Relaxed structures: F-43m CdSe(110) on Pm-3m BaSnO3(110)

3 cells of CdSe(110) on 3 of BaSnO3(110), with [1-1-2] along [1-11]; the film is strained by −4.6% and −4.6% in the plane and +4.9% along its normal. The learned potential PET-MAD placed the film on the substrate, for up to three pairs of terminations. DFT then relaxed up to 6 Å on each side of the interface, with the rest of the substrate held and the rest of the film rigid, and the same atoms of each slab alone.

The interface (21 Ba, 33 Cd, 63 O, 33 Se and 21 Sn atoms), relaxed in r2SCAN+rVV10:
171
Lattice="4.1233 5.8312 0 -8.2465 5.8312 0 0 0 60.48" pbc="T T F"
O -6.184 4.471 7.919
O -2.061 4.47 7.919
O 2.063 4.471 7.919
Ba -4.122 5.684 8.927
Ba 0.001 5.684 8.927
Ba -4.122 11.515 8.927
O 0.001 2.621 9.071
O -4.122 8.452 9.071
O 0.001 8.452 9.071
Sn -2.06 2.974 9.168
Sn 2.063 2.974 9.168
Sn -2.06 8.805 9.168
O -6.185 7.136 10.366
O -2.061 7.136 10.366
O 2.062 7.136 10.366
O -2.065 4.23 10.739
O 2.058 4.23 10.739
O -2.065 10.061 10.739
O -0.001 0.017 11.998
Ba -0.002 2.889 12.049
Sn -6.185 5.826 12.002
O -4.124 5.848 11.998
Sn -2.062 5.826 12.002
O -0.001 5.848 11.998
Sn 2.061 5.826 12.002
Ba -4.126 8.72 12.049
Ba -0.003 8.72 12.049
O -2.062 1.458 13.471
O -6.185 4.373 13.471
O -2.062 4.373 13.471
O 2.062 4.373 13.471
O -6.185 7.289 13.471
O -2.062 7.289 13.471
Ba 0 0 14.929
O -4.123 2.916 14.929
Sn -2.062 2.916 14.929
O 0 2.916 14.929
Sn 2.062 2.916 14.929
Ba -4.123 5.831 14.929
Ba 0 5.831 14.929
O -4.123 8.747 14.929
Sn -2.062 8.747 14.929
O -2.062 1.458 16.386
O -6.185 4.373 16.386
O -2.062 4.373 16.386
O 2.062 4.373 16.386
O -6.185 7.289 16.386
O -2.062 7.289 16.386
O 0 0 17.844
Ba -4.123 2.916 17.844
Ba 0 2.916 17.844
Sn -6.185 5.831 17.844
O -4.123 5.831 17.844
Sn -2.062 5.831 17.844
O 0 5.831 17.844
Sn 2.062 5.831 17.844
Ba -4.123 8.747 17.844
O -2.062 1.458 19.302
O -6.185 4.373 19.302
O -2.062 4.373 19.302
O 2.062 4.373 19.302
O -6.185 7.289 19.302
O -2.062 7.289 19.302
Ba 0 0 20.76
O -4.123 2.916 20.76
Sn -2.062 2.916 20.76
O 0 2.916 20.76
Sn 2.062 2.916 20.76
Ba -4.123 5.831 20.76
Ba 0 5.831 20.76
O -4.123 8.747 20.76
Sn -2.062 8.747 20.76
O -2.062 1.458 22.218
O -6.185 4.373 22.218
O -2.062 4.373 22.218
O 2.062 4.373 22.218
O -6.185 7.289 22.218
O -2.062 7.289 22.218
Ba -4.087 2.894 23.622
Sn -6.187 5.837 23.647
Ba 0.008 2.881 23.701
Sn -2.055 5.828 23.663
O 0.004 5.832 23.681
Sn 2.049 5.814 23.718
O -4.11 5.855 23.68
Ba -4.171 8.729 23.698
O -4.147 11.611 23.705
O -2.024 4.286 24.987
O -6.152 4.354 25.043
O -6.246 7.232 25.126
O -2.03 7.173 25.243
O 2.087 7.226 25.235
O 2.002 4.346 25.254
O 0.012 8.588 26.465
Sn -2.015 8.811 26.472
Sn -2.114 3.067 26.58
Ba -4.201 5.849 26.574
Ba 0.033 5.803 26.64
O -4.004 8.613 26.583
Ba -4.101 11.631 26.57
Sn -6.205 8.689 26.798
O -0.199 2.681 26.896
O -2.104 4.76 27.708
O -1.996 10.115 27.981
O 2.077 4.963 28.149
Se 0.796 8.127 29.624
Cd -2.989 9.124 29.582
Se 2.905 4.78 29.727
Se -4.28 6.855 29.716
Cd -2.616 4.841 29.795
Cd -1.096 1.487 30.462
Cd 1.329 4.307 31.879
Se -1.025 5.414 31.89
Cd -5.236 6.224 32.002
Cd -0.268 7.928 32.031
Se -2.209 9.668 32.047
Se 0.722 1.779 32.186
Se -2.984 2.596 34.221
Se 2.545 4.64 34.222
Cd -0.732 1.277 34.314
Cd -2.062 5.048 34.276
Cd -3.472 9.113 34.271
Se -4.172 6.599 34.351
Se 0.553 1.661 36.541
Cd 1.363 4.136 36.541
Se -0.821 5.549 36.541
Cd -5.509 6.079 36.541
Cd -0.011 8.023 36.541
Se -2.196 9.436 36.541
Cd -0.698 1.22 38.807
Se -2.883 2.633 38.807
Se 2.615 4.577 38.807
Cd -2.073 5.107 38.807
Se -4.257 6.521 38.807
Cd -3.447 8.995 38.807
Se 0.553 1.661 41.073
Cd 1.363 4.136 41.074
Se -0.821 5.549 41.073
Cd -5.509 6.079 41.074
Cd -0.011 8.023 41.074
Se -2.196 9.436 41.073
Cd -0.698 1.22 43.34
Se -2.883 2.633 43.34
Se 2.615 4.577 43.34
Cd -2.073 5.107 43.34
Se -4.257 6.521 43.34
Cd -3.447 8.995 43.34
Se 0.553 1.661 45.606
Cd 1.363 4.136 45.606
Se -0.821 5.549 45.606
Cd -5.509 6.079 45.606
Cd -0.011 8.023 45.606
Se -2.196 9.436 45.606
Cd -0.753 1.206 47.811
Cd -2.127 5.094 47.811
Cd -3.502 8.981 47.811
Se -2.941 2.617 47.914
Se 2.557 4.561 47.914
Se -4.315 6.505 47.914
Se 0.561 1.667 50.037
Se -0.813 5.555 50.037
Se -2.188 9.442 50.037
Cd 1.376 4.143 50.278
Cd -5.496 6.086 50.278
Cd 0.001 8.03 50.278
Cd -1.153 1.064 51.845
Cd -2.527 4.951 51.845
Cd -3.901 8.839 51.845
Se -3.061 2.575 52.628
Se 2.437 4.519 52.628
Se -4.436 6.463 52.628

The strained slab of F-43m CdSe(110) alone (33 Cd and 33 Se atoms), relaxed in r2SCAN+rVV10:
66
Lattice="4.1233 5.8312 0 -8.2465 5.8312 0 0 0 38.4" pbc="T T F"
Se -3.027 2.416 7.643
Se 2.471 4.362 7.644
Se -4.404 6.305 7.645
Cd -1.119 0.906 8.432
Cd -2.496 4.793 8.429
Cd -3.87 8.682 8.431
Cd 1.404 3.986 9.995
Cd -5.466 5.93 9.998
Cd 0.03 7.873 9.995
Se 0.589 1.51 10.241
Se -0.786 5.396 10.238
Se -2.159 9.286 10.239
Se -2.911 2.454 12.359
Se 2.587 4.397 12.358
Se -4.283 6.341 12.36
Cd -0.722 1.04 12.465
Cd -2.095 4.926 12.464
Cd -3.47 8.815 12.464
Se 0.582 1.5 14.671
Cd 1.392 3.974 14.671
Se -0.793 5.387 14.671
Cd -5.48 5.917 14.671
Cd 0.018 7.861 14.671
Se -2.167 9.275 14.671
Cd -0.669 1.058 16.937
Se -2.854 2.472 16.937
Se 2.643 4.415 16.937
Cd -2.044 4.946 16.937
Se -4.229 6.359 16.937
Cd -3.418 8.833 16.937
Se 0.582 1.5 19.203
Cd 1.392 3.974 19.203
Se -0.793 5.387 19.203
Cd -5.48 5.917 19.203
Cd 0.018 7.861 19.203
Se -2.167 9.275 19.203
Cd -0.669 1.058 21.469
Se -2.854 2.472 21.469
Se 2.643 4.415 21.469
Cd -2.044 4.946 21.469
Se -4.229 6.359 21.469
Cd -3.418 8.833 21.469
Se 0.582 1.5 23.735
Cd 1.392 3.974 23.736
Se -0.793 5.387 23.735
Cd -5.48 5.917 23.736
Cd 0.018 7.861 23.736
Se -2.167 9.275 23.735
Cd -0.724 1.044 25.94
Cd -2.098 4.932 25.94
Cd -3.473 8.819 25.94
Se -2.912 2.455 26.044
Se 2.585 4.399 26.044
Se -4.287 6.343 26.044
Se 0.59 1.505 28.167
Se -0.785 5.393 28.167
Se -2.159 9.28 28.167
Cd 1.405 3.981 28.408
Cd -5.468 5.925 28.408
Cd 0.03 7.868 28.408
Cd -1.124 0.902 29.974
Cd -2.498 4.79 29.974
Cd -3.873 8.677 29.974
Se -3.032 2.414 30.757
Se 2.465 4.357 30.757
Se -4.407 6.301 30.757
